Relaxed structures from a DFT study of these cases:
- tricarbonyl(trimethylenemethane)ruthenium adsorbed on a full inhibitor layer of acetylacetone (enol) (bound by Hacac → C5H7O2* + ½ H2; 2.4 per nm²) on bare Pt(111)
- the reaction [C5H7O2]* + Ru(tmm)(CO)3 → [C5H7O2]Ru(tmm)(CO)2* + CO (Ru(tmm)(CO)3 = tricarbonyl(trimethylenemethane)ruthenium) at a full inhibitor layer of acetylacetone (enol) (bound by Hacac → C5H7O2* + ½ H2; 2.4 per nm²) on bare Pt(111)
- the reaction Ru(tmm)(CO)3 → Ru(tmm)(CO)2* + CO* (Ru(tmm)(CO)3 = tricarbonyl(trimethylenemethane)ruthenium) at a full inhibitor layer of acetylacetone (enol) (bound by Hacac → C5H7O2* + ½ H2; 2.4 per nm²) on bare Pt(111)
- the reaction Ru(tmm)(CO)3 → C7H5O3Ru* + H* (by C-H scission; Ru(tmm)(CO)3 = tricarbonyl(trimethylenemethane)ruthenium) at a full inhibitor layer of acetylacetone (enol) (bound by Hacac → C5H7O2* + ½ H2; 2.4 per nm²) on bare Pt(111)
- tricarbonyl(trimethylenemethane)ruthenium adsorbed on a full inhibitor layer of acetylacetone (enol) (bound by Hacac → C5H7O2* + ½ H2; 2.4 per nm²), less one molecule per cell, on bare Pt(111)
- the reaction Ru(tmm)(CO)3 → Ru(tmm)(CO)2* + CO* (Ru(tmm)(CO)3 = tricarbonyl(trimethylenemethane)ruthenium) at a full inhibitor layer of acetylacetone (enol) (bound by Hacac → C5H7O2* + ½ H2; 2.4 per nm²), less one molecule per cell, on bare Pt(111)

They can include metastable forms and reference structures, such as a clean host or a free molecule. Learned potentials proposed many of the starting structures, and made any amorphous part.

A slab (C27H34O11Pt100Ru), relaxed in r2SCAN+rVV10 with the first 50 atoms held:
173
Lattice="13.878 0 0 -6.939 12.0187 0 0 0 27.5" pbc="T T F"
Pt 0 1.602 6
Pt 2.776 1.602 6
Pt 5.551 1.602 6
Pt 8.327 1.602 6
Pt 11.102 1.602 6
Pt -1.388 4.006 6
Pt 1.388 4.006 6
Pt 4.163 4.006 6
Pt 6.939 4.006 6
Pt 9.715 4.006 6
Pt -2.776 6.41 6
Pt 0 6.41 6
Pt 2.776 6.41 6
Pt 5.551 6.41 6
Pt 8.327 6.41 6
Pt -4.163 8.814 6
Pt -1.388 8.814 6
Pt 1.388 8.814 6
Pt 4.163 8.814 6
Pt 6.939 8.814 6
Pt -5.551 11.217 6
Pt -2.776 11.217 6
Pt 0 11.217 6
Pt 2.776 11.217 6
Pt 5.551 11.217 6
Pt 1.388 0.801 8.266
Pt 4.163 0.801 8.266
Pt 6.939 0.801 8.266
Pt 9.715 0.801 8.266
Pt 12.49 0.801 8.266
Pt 0 3.205 8.266
Pt 2.776 3.205 8.266
Pt 5.551 3.205 8.266
Pt 8.327 3.205 8.266
Pt 11.102 3.205 8.266
Pt -1.388 5.609 8.266
Pt 1.388 5.609 8.266
Pt 4.163 5.609 8.266
Pt 6.939 5.609 8.266
Pt 9.715 5.609 8.266
Pt -2.776 8.012 8.266
Pt 0 8.012 8.266
Pt 2.776 8.012 8.266
Pt 5.551 8.012 8.266
Pt 8.327 8.012 8.266
Pt -4.163 10.416 8.266
Pt -1.388 10.416 8.266
Pt 1.388 10.416 8.266
Pt 4.163 10.416 8.266
Pt 6.939 10.416 8.266
Pt -1.38 2.425 10.527
Pt 1.407 2.391 10.538
Pt 4.154 2.373 10.518
Pt 6.933 2.427 10.533
Pt 9.719 2.398 10.484
Pt -0.003 4.785 10.535
Pt 2.778 4.799 10.487
Pt 8.319 4.793 10.523
Pt -4.144 7.193 10.503
Pt -1.386 7.193 10.508
Pt 1.404 7.226 10.51
Pt 4.193 7.187 10.533
Pt 6.935 7.2 10.524
Pt -5.546 9.636 10.521
Pt -2.763 9.608 10.477
Pt 2.78 9.587 10.538
Pt 5.554 9.611 10.495
Pt -6.928 12.017 10.53
Pt -1.355 12.002 10.514
Pt 1.377 12.004 10.53
Pt 4.169 12.015 10.472
Pt -2.75 4.81 10.551
Pt 5.572 4.801 10.559
Pt 0.041 9.611 10.551
Pt -4.176 12.017 10.553
Pt 9.707 3.987 12.737
Pt 0.044 6.407 12.736
Pt 8.356 6.428 12.743
Pt -1.379 8.79 12.726
Pt -2.749 11.181 12.728
Pt -0.022 1.599 12.769
Pt 5.56 1.586 12.774
Pt 8.348 1.58 12.756
Pt 11.093 1.571 12.774
Pt 1.391 3.999 12.791
Pt 4.149 3.973 12.754
Pt 2.779 6.373 12.77
Pt -4.157 8.808 12.758
Pt 4.2 8.817 12.783
Pt 6.955 8.801 12.766
Pt 2.823 11.22 12.75
Pt 5.543 11.211 12.778
Pt 2.788 1.595 12.922
Pt -2.765 6.427 12.897
Pt 5.529 6.414 12.922
Pt -5.563 11.19 12.933
Pt -0.008 11.21 12.935
Pt -1.401 3.966 12.967
Pt 6.957 3.991 12.955
Pt 1.437 8.788 12.96
C 2.718 1.523 15.011
C 5.333 6.233 15.003
C -2.732 6.45 14.995
C -0.228 10.939 15.013
H 11.004 3.767 15.122
C -1.834 4.089 15.094
C 6.819 4.186 15.122
H 4.476 5.573 15.125
C 1.244 8.896 15.113
H -1.071 10.261 15.135
C -5.628 11.437 15.076
H 0.436 0.061 15.155
H 5.927 3.563 15.211
H 0.337 8.307 15.243
C 2.565 0.117 15.281
H 12.035 1.35 15.342
H 1.839 2.112 15.276
C -1.68 5.515 15.287
C 6.579 5.608 15.332
H 10.164 6.071 15.257
C 1.038 10.326 15.29
H 7.339 1.622 15.419
H 3.642 1.921 15.423
H 2.134 6.246 15.447
H 5.197 7.217 15.446
H -2.541 7.451 15.372
H 6.008 9.916 15.377
H -0.388 11.891 15.504
H 9.092 1.789 15.627
O 2.014 11.074 15.736
O -3.347 11.479 15.748
C -0.918 3.219 15.837
C 8.017 3.624 15.755
O -0.552 5.976 15.768
C 2.417 8.336 15.808
C -5.765 10.138 15.759
H 0.027 5.157 15.945
O 7.515 6.349 15.857
H 2.809 10.447 15.866
H -3.691 10.512 15.902
C 8.118 2.154 15.96
H 8.294 5.709 16.056
O 3.403 9.039 16.081
O -4.758 9.49 16.093
C 6.748 9.687 16.149
C 12.462 1.862 16.214
O 0.193 3.628 16.226
O 8.927 4.36 16.189
C 2.346 6.923 16.284
H 6.755 8.626 16.38
H -0.624 1.271 16.666
H 4.353 3.854 16.722
H 2.512 3.794 16.767
H 3.274 6.646 16.775
H 11.651 1.99 16.94
H 8.035 1.944 17.031
H 1.517 6.833 16.992
H 6.465 10.245 17.05
C 3.446 3.822 17.314
O 5.841 0.646 17.936
O 1.289 0.491 18.114
C 4.97 1.272 18.335
C 2.138 1.188 18.443
C 3.47 4.399 18.622
H 5.631 4.294 18.763
H 1.334 4.149 18.88
Ru 3.542 2.352 19.002
C 4.706 4.247 19.325
C 2.288 4.177 19.393
H 2.274 4.484 20.431
H 4.762 4.556 20.361
C 3.625 1.731 20.81
O 3.67 1.405 21.905

A slab (C27H34O11Pt100Ru), relaxed in r2SCAN+rVV10 with the first 50 atoms held:
173
Lattice="13.878 0 0 -6.939 12.0187 0 0 0 27.5" pbc="T T F"
Pt 0 1.602 6
Pt 2.776 1.602 6
Pt 5.551 1.602 6
Pt 8.327 1.602 6
Pt 11.102 1.602 6
Pt -1.388 4.006 6
Pt 1.388 4.006 6
Pt 4.163 4.006 6
Pt 6.939 4.006 6
Pt 9.715 4.006 6
Pt -2.776 6.41 6
Pt 0 6.41 6
Pt 2.776 6.41 6
Pt 5.551 6.41 6
Pt 8.327 6.41 6
Pt -4.163 8.814 6
Pt -1.388 8.814 6
Pt 1.388 8.814 6
Pt 4.163 8.814 6
Pt 6.939 8.814 6
Pt -5.551 11.217 6
Pt -2.776 11.217 6
Pt 0 11.217 6
Pt 2.776 11.217 6
Pt 5.551 11.217 6
Pt 1.388 0.801 8.266
Pt 4.163 0.801 8.266
Pt 6.939 0.801 8.266
Pt 9.715 0.801 8.266
Pt 12.49 0.801 8.266
Pt 0 3.205 8.266
Pt 2.776 3.205 8.266
Pt 5.551 3.205 8.266
Pt 8.327 3.205 8.266
Pt 11.102 3.205 8.266
Pt -1.388 5.609 8.266
Pt 1.388 5.609 8.266
Pt 4.163 5.609 8.266
Pt 6.939 5.609 8.266
Pt 9.715 5.609 8.266
Pt -2.776 8.012 8.266
Pt 0 8.012 8.266
Pt 2.776 8.012 8.266
Pt 5.551 8.012 8.266
Pt 8.327 8.012 8.266
Pt -4.163 10.416 8.266
Pt -1.388 10.416 8.266
Pt 1.388 10.416 8.266
Pt 4.163 10.416 8.266
Pt 6.939 10.416 8.266
Pt 2.762 0.004 10.538
Pt -1.377 2.426 10.517
Pt 4.153 2.397 10.532
Pt 6.934 2.432 10.535
Pt 9.72 2.401 10.475
Pt -2.74 4.819 10.539
Pt 2.781 4.804 10.526
Pt 8.309 4.799 10.513
Pt -4.137 7.194 10.498
Pt -1.361 7.193 10.496
Pt 6.921 7.194 10.51
Pt -5.546 9.631 10.515
Pt -2.757 9.605 10.472
Pt 0.052 9.604 10.547
Pt 2.785 9.58 10.533
Pt 5.546 9.596 10.493
Pt -6.924 12.014 10.525
Pt -1.359 12.011 10.506
Pt 1.377 12.003 10.522
Pt 4.173 12.01 10.466
Pt 1.407 2.412 10.554
Pt 0.018 4.782 10.562
Pt 5.555 4.79 10.59
Pt 1.439 7.215 10.561
Pt 4.171 7.164 10.576
Pt 8.347 1.59 12.743
Pt 9.705 3.998 12.715
Pt 0.026 6.434 12.738
Pt 8.372 6.441 12.729
Pt -1.372 8.806 12.727
Pt -2.748 11.17 12.717
Pt 2.825 11.212 12.734
Pt -0.035 1.584 12.757
Pt 5.564 1.588 12.771
Pt 11.086 1.565 12.754
Pt -4.152 8.812 12.758
Pt 4.191 8.802 12.792
Pt 6.957 8.807 12.76
Pt 5.537 11.199 12.771
Pt 2.78 1.529 12.895
Pt 4.174 3.949 12.874
Pt -1.414 3.965 12.947
Pt 1.369 3.971 12.913
Pt -2.754 6.438 12.887
Pt 5.569 6.44 12.926
Pt -5.578 11.171 12.936
Pt -0.006 11.223 12.911
Pt 6.968 4.015 12.976
Pt 2.78 6.346 12.989
Pt 1.443 8.79 12.988
C 2.791 4.593 14.24
C 2.685 1.445 14.98
C 5.501 6.397 15.011
C -2.616 6.487 14.979
C -0.295 11.079 15.002
H 10.911 3.834 15.074
C -1.905 4.068 15.056
C 6.939 4.311 15.13
C 1.252 9.094 15.112
H -1.113 10.378 15.141
C -5.672 11.38 15.094
H 0.397 0.011 15.171
H 1.81 2.041 15.24
C 0.997 10.527 15.248
C 2.53 0.046 15.27
H 11.791 1.302 15.286
H 6.029 3.728 15.291
C -1.634 5.473 15.264
C 6.743 5.748 15.321
H 4.643 5.781 15.254
H 10.262 6.199 15.287
H -2.33 7.473 15.337
H 0.366 8.489 15.306
H 6.449 0.031 15.442
H 7.502 1.726 15.369
H 3.607 1.857 15.377
H 5.428 7.403 15.414
H 5.983 9.765 15.423
H 9.253 1.952 15.508
O 2.833 4.478 15.451
O -0.474 5.844 15.745
O 1.959 11.318 15.653
O -3.377 11.4 15.712
C -1.06 3.119 15.781
C 8.139 3.737 15.753
O 7.702 6.472 15.813
C 2.444 8.626 15.847
C -5.809 10.087 15.795
H 2.783 10.722 15.766
C 8.283 2.265 15.897
H 0.05 4.981 15.9
H 1.881 6.568 15.87
H -3.722 10.44 15.876
O 3.431 9.361 16.017
O 0.081 3.444 16.149
H 8.453 5.802 16.054
O -4.803 9.427 16.099
C 12.233 1.797 16.161
O 9.038 4.47 16.217
C 6.709 9.673 16.236
C 2.362 7.303 16.509
H 12.989 1.162 16.619
H 6.731 8.663 16.634
H 3.342 6.963 16.824
H 11.425 1.973 16.879
H 8.251 2.009 16.96
H 6.38 10.361 17.024
O 5.657 1.625 17.289
C 4.918 2.513 17.284
H 1.73 7.42 17.397
H 1.229 2.301 17.58
Ru 3.638 3.833 17.637
C 4.839 5.259 17.88
H 0.978 4.751 18.111
C 2.091 2.287 18.231
O 5.605 6.053 18.219
H 2.527 1.325 18.474
C 1.856 4.664 18.739
C 2.294 3.366 19.135
H 2.079 5.504 19.386
C 3.612 3.37 19.726
H 4.066 2.419 19.98
H 3.894 4.202 20.361

A slab (C27H34O11Pt100Ru), relaxed in r2SCAN+rVV10 with the first 50 atoms held:
173
Lattice="13.878 0 0 -6.939 12.0187 0 0 0 27.5" pbc="T T F"
Pt 0 1.602 6
Pt 2.776 1.602 6
Pt 5.551 1.602 6
Pt 8.327 1.602 6
Pt 11.102 1.602 6
Pt -1.388 4.006 6
Pt 1.388 4.006 6
Pt 4.163 4.006 6
Pt 6.939 4.006 6
Pt 9.715 4.006 6
Pt -2.776 6.41 6
Pt 0 6.41 6
Pt 2.776 6.41 6
Pt 5.551 6.41 6
Pt 8.327 6.41 6
Pt -4.163 8.814 6
Pt -1.388 8.814 6
Pt 1.388 8.814 6
Pt 4.163 8.814 6
Pt 6.939 8.814 6
Pt -5.551 11.217 6
Pt -2.776 11.217 6
Pt 0 11.217 6
Pt 2.776 11.217 6
Pt 5.551 11.217 6
Pt 1.388 0.801 8.266
Pt 4.163 0.801 8.266
Pt 6.939 0.801 8.266
Pt 9.715 0.801 8.266
Pt 12.49 0.801 8.266
Pt 0 3.205 8.266
Pt 2.776 3.205 8.266
Pt 5.551 3.205 8.266
Pt 8.327 3.205 8.266
Pt 11.102 3.205 8.266
Pt -1.388 5.609 8.266
Pt 1.388 5.609 8.266
Pt 4.163 5.609 8.266
Pt 6.939 5.609 8.266
Pt 9.715 5.609 8.266
Pt -2.776 8.012 8.266
Pt 0 8.012 8.266
Pt 2.776 8.012 8.266
Pt 5.551 8.012 8.266
Pt 8.327 8.012 8.266
Pt -4.163 10.416 8.266
Pt -1.388 10.416 8.266
Pt 1.388 10.416 8.266
Pt 4.163 10.416 8.266
Pt 6.939 10.416 8.266
Pt 2.766 0.002 10.53
Pt 5.581 0.013 10.506
Pt 11.11 0 10.468
Pt -1.384 2.435 10.517
Pt 1.41 2.394 10.526
Pt 9.714 2.407 10.478
Pt -2.753 4.821 10.548
Pt 0.001 4.8 10.514
Pt 2.808 4.793 10.54
Pt 8.292 4.788 10.515
Pt -1.381 7.205 10.5
Pt 1.417 7.229 10.512
Pt 4.199 7.177 10.536
Pt 6.929 7.179 10.508
Pt 9.731 7.181 10.504
Pt -5.542 9.627 10.507
Pt -2.759 9.609 10.466
Pt 0.043 9.624 10.549
Pt 2.781 9.591 10.53
Pt 5.554 9.604 10.49
Pt -6.928 12.012 10.523
Pt 1.379 12.013 10.526
Pt 4.156 2.42 10.589
Pt 6.923 2.438 10.553
Pt 5.532 4.774 10.689
Pt 1.329 4.014 12.743
Pt 9.726 4.003 12.734
Pt 0.048 6.446 12.733
Pt -4.151 8.796 12.744
Pt -1.369 8.807 12.727
Pt -2.742 11.164 12.698
Pt 2.83 11.231 12.746
Pt 5.559 1.544 12.795
Pt -0.042 1.596 12.753
Pt 8.367 1.596 12.753
Pt 11.091 1.577 12.767
Pt 2.771 6.415 12.773
Pt 8.371 6.443 12.751
Pt 4.19 8.828 12.78
Pt 6.955 8.802 12.751
Pt 5.529 11.211 12.772
Pt 2.734 1.543 12.877
Pt -1.415 3.975 12.945
Pt -2.739 6.443 12.901
Pt 5.545 6.457 12.932
Pt -5.592 11.152 12.914
Pt 0.006 11.232 12.923
Pt 7.033 4.078 13.019
Pt 1.434 8.841 12.974
Pt 4.042 3.992 13.183
H 5.507 3.021 13.675
C 2.681 1.191 14.928
C -2.55 6.5 14.985
C 5.687 6.534 15.008
C -0.276 11.123 15.017
H 11.041 3.83 15.121
C -1.784 4.095 15.079
C 3.421 4.097 15.071
H 2.419 4.524 15.105
C 7.184 4.503 15.132
C 1.254 9.118 15.114
C -5.817 11.232 15.085
C -4.507 11.803 15.134
H -1.118 10.455 15.168
H -6.64 11.934 15.169
H 11.861 1.391 15.333
H 3.67 1.459 15.282
H 1.876 1.833 15.289
H 7.726 1.903 15.311
H 6.274 3.94 15.314
C -1.547 5.506 15.275
H 4.85 5.9 15.298
H -3.538 6.191 15.308
H -2.277 7.492 15.336
H 0.368 8.506 15.286
C 1.003 10.549 15.284
H 6.508 0.092 15.441
C 6.945 5.922 15.357
H 2.185 6.549 15.424
H 5.595 7.549 15.377
O -3.48 11.051 15.454
H 5.772 9.781 15.635
H -3.884 10.125 15.682
O 1.958 11.328 15.721
H 9.423 2.074 15.775
C -0.899 3.165 15.789
C 8.333 3.907 15.824
O -0.395 5.904 15.756
C 2.456 8.617 15.802
C 7.888 9.977 15.835
H 0.138 5.051 15.925
H 2.774 10.721 15.855
C 8.411 2.425 15.979
O 7.82 6.642 15.992
H 5.559 2.382 16.093
O -5.015 9.255 16.092
O 3.409 9.366 16.075
C 12.416 1.835 16.168
O 0.241 3.509 16.152
H 8.578 6.003 16.242
C 3.941 3.858 16.329
C 2.458 7.204 16.255
O 9.197 4.617 16.375
C 6.541 9.715 16.41
H 13.2 1.167 16.514
H 3.427 6.931 16.66
C 5.063 3.038 16.808
H 6.513 8.751 16.91
H 11.712 1.995 16.993
H 8.179 2.173 17.019
H 1.69 7.085 17.026
H 6.315 10.503 17.136
H 2.18 4.651 17.39
H 5.757 3.528 17.489
C 3.187 4.272 17.533
Ru 3.39 2.157 17.835
C 4.118 0.353 17.877
O -2.245 11.407 18.1
H 3.766 4.862 18.242
C 1.591 1.716 18.403
O 0.548 1.452 18.798
C 4.004 2.522 19.528
O 4.386 2.785 20.578

A slab (C27H34O11Pt100Ru), relaxed in r2SCAN+rVV10 with the first 50 atoms held:
173
Lattice="13.878 0 0 -6.939 12.0187 0 0 0 27.5" pbc="T T F"
Pt 0 1.602 6
Pt 2.776 1.602 6
Pt 5.551 1.602 6
Pt 8.327 1.602 6
Pt 11.102 1.602 6
Pt -1.388 4.006 6
Pt 1.388 4.006 6
Pt 4.163 4.006 6
Pt 6.939 4.006 6
Pt 9.715 4.006 6
Pt -2.776 6.41 6
Pt 0 6.41 6
Pt 2.776 6.41 6
Pt 5.551 6.41 6
Pt 8.327 6.41 6
Pt -4.163 8.814 6
Pt -1.388 8.814 6
Pt 1.388 8.814 6
Pt 4.163 8.814 6
Pt 6.939 8.814 6
Pt -5.551 11.217 6
Pt -2.776 11.217 6
Pt 0 11.217 6
Pt 2.776 11.217 6
Pt 5.551 11.217 6
Pt 1.388 0.801 8.266
Pt 4.163 0.801 8.266
Pt 6.939 0.801 8.266
Pt 9.715 0.801 8.266
Pt 12.49 0.801 8.266
Pt 0 3.205 8.266
Pt 2.776 3.205 8.266
Pt 5.551 3.205 8.266
Pt 8.327 3.205 8.266
Pt 11.102 3.205 8.266
Pt -1.388 5.609 8.266
Pt 1.388 5.609 8.266
Pt 4.163 5.609 8.266
Pt 6.939 5.609 8.266
Pt 9.715 5.609 8.266
Pt -2.776 8.012 8.266
Pt 0 8.012 8.266
Pt 2.776 8.012 8.266
Pt 5.551 8.012 8.266
Pt 8.327 8.012 8.266
Pt -4.163 10.416 8.266
Pt -1.388 10.416 8.266
Pt 1.388 10.416 8.266
Pt 4.163 10.416 8.266
Pt 6.939 10.416 8.266
Pt 2.769 0.005 10.536
Pt 5.577 0.023 10.528
Pt -1.386 2.436 10.511
Pt 1.41 2.403 10.517
Pt 9.71 2.4 10.473
Pt -2.747 4.821 10.54
Pt 0.015 4.792 10.528
Pt 8.293 4.783 10.501
Pt -4.145 7.183 10.506
Pt -1.373 7.2 10.502
Pt 1.425 7.218 10.512
Pt 4.2 7.164 10.54
Pt 6.932 7.175 10.499
Pt -5.537 9.627 10.508
Pt -2.758 9.615 10.471
Pt 0.038 9.621 10.541
Pt 2.782 9.583 10.528
Pt 5.556 9.597 10.486
Pt -6.926 12.012 10.514
Pt 1.377 12.007 10.526
Pt 4.172 12.013 10.465
Pt 4.158 2.411 10.607
Pt 6.911 2.426 10.562
Pt 2.817 4.78 10.552
Pt 5.531 4.76 10.686
Pt -0.041 1.595 12.727
Pt 8.359 1.592 12.743
Pt 9.732 3.998 12.717
Pt 0.061 6.426 12.735
Pt 8.367 6.423 12.75
Pt -1.369 8.799 12.725
Pt 6.96 8.79 12.741
Pt -2.746 11.168 12.713
Pt 2.828 11.219 12.738
Pt 11.095 1.568 12.756
Pt 1.377 4.014 12.785
Pt 2.798 6.378 12.789
Pt -4.145 8.791 12.752
Pt 4.198 8.8 12.773
Pt 5.531 11.197 12.76
Pt 2.739 1.568 12.865
Pt 5.554 1.595 12.883
Pt -1.4 3.973 12.941
Pt -2.74 6.436 12.886
Pt 5.57 6.42 12.921
Pt 1.437 8.813 12.947
Pt -5.581 11.142 12.905
Pt -0.001 11.224 12.92
Pt 7.021 4.028 12.975
Pt 4.117 3.931 13.244
H 5.565 1.598 14.419
C 2.401 1.353 14.895
C -2.626 6.492 14.973
C 5.885 6.551 14.956
C -0.241 11.065 15.014
H 1.475 1.877 15.123
H 11.014 3.815 15.091
C -1.816 4.099 15.06
C 7.278 4.412 15.102
C 1.236 9.031 15.087
C -5.835 11.226 15.056
H -6.731 11.836 15.135
H 6.353 3.844 15.205
C 3.965 4.124 15.209
H 0.332 8.442 15.244
H -1.094 10.407 15.162
C -4.605 11.957 15.15
H 11.961 1.352 15.32
C -1.61 5.516 15.272
C 7.092 5.837 15.339
H 5.008 6.038 15.341
H 10.26 6.165 15.26
H -2.386 7.487 15.339
H 5.916 7.58 15.295
C 1.026 10.461 15.266
H 3.247 1.806 15.377
H 7.643 1.798 15.385
H 3.415 5.04 15.406
H 6.569 0.023 15.465
H 9.399 1.937 15.457
H 1.967 6.435 15.484
O -3.511 11.355 15.556
O 2.005 11.213 15.701
C -0.928 3.194 15.798
C 8.383 3.771 15.818
O -0.477 5.932 15.77
C 2.413 8.492 15.781
H 5.864 9.707 15.757
C 7.992 9.975 15.836
H -3.793 10.388 15.754
H 2.805 10.585 15.824
C 8.464 2.285 15.905
H 0.073 5.084 15.95
O 7.963 6.498 16.042
O 3.4 9.199 16.042
O -4.853 9.338 16.08
H 4.885 1.457 16.154
C 12.418 1.852 16.182
O 0.195 3.569 16.173
H 8.671 5.803 16.329
C 2.335 7.094 16.274
C 4.644 3.653 16.351
O 9.229 4.445 16.445
C 6.688 9.638 16.473
H -0.674 1.239 16.62
H 3.309 6.786 16.635
C 5.032 2.322 16.789
H 11.629 2.005 16.927
H 6.727 8.661 16.944
H 8.481 1.992 16.958
H 1.615 7.051 17.096
H 6.499 10.396 17.242
H 5.915 2.26 17.417
C 4.752 4.527 17.532
H 4.429 5.557 17.465
O 1.447 0.571 17.942
C 2.129 1.496 17.883
Ru 3.29 3.03 17.947
H 5.681 4.409 18.086
C 1.901 4.23 18.51
O 1.104 4.98 18.852
C 3.999 2.654 19.631
O 4.469 2.45 20.656

A slab (C20H28O8Pt100), relaxed in r2SCAN+rVV10 with the first 50 atoms held:
156
Lattice="13.878 0 0 -6.939 12.0187 0 0 0 25" pbc="T T F"
Pt 0 1.602 6
Pt 2.776 1.602 6
Pt 5.551 1.602 6
Pt 8.327 1.602 6
Pt 11.102 1.602 6
Pt -1.388 4.006 6
Pt 1.388 4.006 6
Pt 4.163 4.006 6
Pt 6.939 4.006 6
Pt 9.715 4.006 6
Pt -2.776 6.41 6
Pt 0 6.41 6
Pt 2.776 6.41 6
Pt 5.551 6.41 6
Pt 8.327 6.41 6
Pt -4.163 8.814 6
Pt -1.388 8.814 6
Pt 1.388 8.814 6
Pt 4.163 8.814 6
Pt 6.939 8.814 6
Pt -5.551 11.217 6
Pt -2.776 11.217 6
Pt 0 11.217 6
Pt 2.776 11.217 6
Pt 5.551 11.217 6
Pt 1.388 0.801 8.266
Pt 4.163 0.801 8.266
Pt 6.939 0.801 8.266
Pt 9.715 0.801 8.266
Pt 12.49 0.801 8.266
Pt 0 3.205 8.266
Pt 2.776 3.205 8.266
Pt 5.551 3.205 8.266
Pt 8.327 3.205 8.266
Pt 11.102 3.205 8.266
Pt -1.388 5.609 8.266
Pt 1.388 5.609 8.266
Pt 4.163 5.609 8.266
Pt 6.939 5.609 8.266
Pt 9.715 5.609 8.266
Pt -2.776 8.012 8.266
Pt 0 8.012 8.266
Pt 2.776 8.012 8.266
Pt 5.551 8.012 8.266
Pt 8.327 8.012 8.266
Pt -4.163 10.416 8.266
Pt -1.388 10.416 8.266
Pt 1.388 10.416 8.266
Pt 4.163 10.416 8.266
Pt 6.939 10.416 8.266
Pt 0.011 -0.001 10.531
Pt -1.381 2.425 10.528
Pt 1.408 2.391 10.538
Pt 4.155 2.371 10.518
Pt 6.934 2.426 10.534
Pt 9.719 2.397 10.485
Pt -0.004 4.786 10.531
Pt 2.778 4.799 10.484
Pt 8.318 4.793 10.524
Pt -4.145 7.194 10.503
Pt -1.387 7.194 10.506
Pt 1.404 7.227 10.508
Pt 4.195 7.188 10.533
Pt 6.935 7.202 10.523
Pt -5.545 9.639 10.521
Pt -2.764 9.61 10.477
Pt 2.781 9.588 10.537
Pt 5.555 9.613 10.495
Pt -1.353 12.001 10.515
Pt 1.378 12.003 10.532
Pt 4.17 12.015 10.473
Pt 2.765 0.003 10.559
Pt -2.752 4.81 10.551
Pt 5.573 4.802 10.557
Pt 0.041 9.611 10.552
Pt 4.15 3.974 12.746
Pt 9.703 3.985 12.74
Pt 0.042 6.406 12.731
Pt 8.351 6.429 12.741
Pt -1.38 8.788 12.726
Pt -2.745 11.181 12.73
Pt -0.022 1.602 12.769
Pt 5.56 1.58 12.773
Pt 8.349 1.577 12.759
Pt 11.093 1.571 12.778
Pt 1.387 4.003 12.784
Pt 2.781 6.373 12.766
Pt -4.158 8.812 12.758
Pt 4.203 8.818 12.783
Pt 6.956 8.805 12.765
Pt 2.825 11.219 12.751
Pt 5.546 11.213 12.781
Pt 2.789 1.605 12.937
Pt -2.773 6.426 12.894
Pt 5.529 6.413 12.922
Pt -5.557 11.201 12.936
Pt -0.004 11.204 12.94
Pt -1.407 3.967 12.965
Pt 6.953 3.983 12.956
Pt 1.44 8.781 12.958
C 2.715 1.598 15.038
C 5.334 6.223 15.004
C -2.757 6.45 14.992
C -0.201 10.909 15.018
H 11.023 3.759 15.139
C -1.822 4.102 15.091
C 6.795 4.163 15.119
H 4.479 5.561 15.127
C 1.257 8.855 15.116
H -1.047 10.234 15.139
C -5.583 11.478 15.082
H 0.463 0.075 15.164
H 5.891 3.56 15.224
H 10.145 6.055 15.25
H 0.345 8.272 15.238
C 2.595 0.188 15.294
H 7.363 1.592 15.318
H 1.825 2.174 15.286
C -1.69 5.532 15.278
C 6.577 5.588 15.324
C 1.062 10.284 15.293
H 12.133 1.354 15.372
H 3.629 2.023 15.445
H 2.121 6.193 15.444
H -2.583 7.455 15.37
H 6.071 9.98 15.402
H 5.201 7.205 15.451
H -0.354 11.858 15.517
O -0.564 6.011 15.744
C -5.685 10.161 15.733
O 2.044 11.025 15.739
O -3.299 11.561 15.738
C -0.87 3.259 15.823
C 7.984 3.587 15.755
O 7.528 6.318 15.839
C 2.424 8.281 15.81
H 9.051 1.741 15.855
H 0.032 5.194 15.914
H 2.833 10.393 15.87
H -3.621 10.586 15.875
C 8.039 2.119 15.99
H 8.298 5.666 16.036
O 3.416 8.975 16.087
O -4.662 9.531 16.055
C 6.841 9.655 16.105
C 12.552 1.895 16.229
O 0.239 3.696 16.179
O 8.913 4.308 16.171
H 6.861 8.572 16.189
C 2.334 6.866 16.283
H -0.509 1.338 16.683
H 3.254 6.577 16.782
H 7.743 1.929 17.028
H 11.747 2.011 16.962
H 1.497 6.787 16.981
H 6.595 10.071 17.09
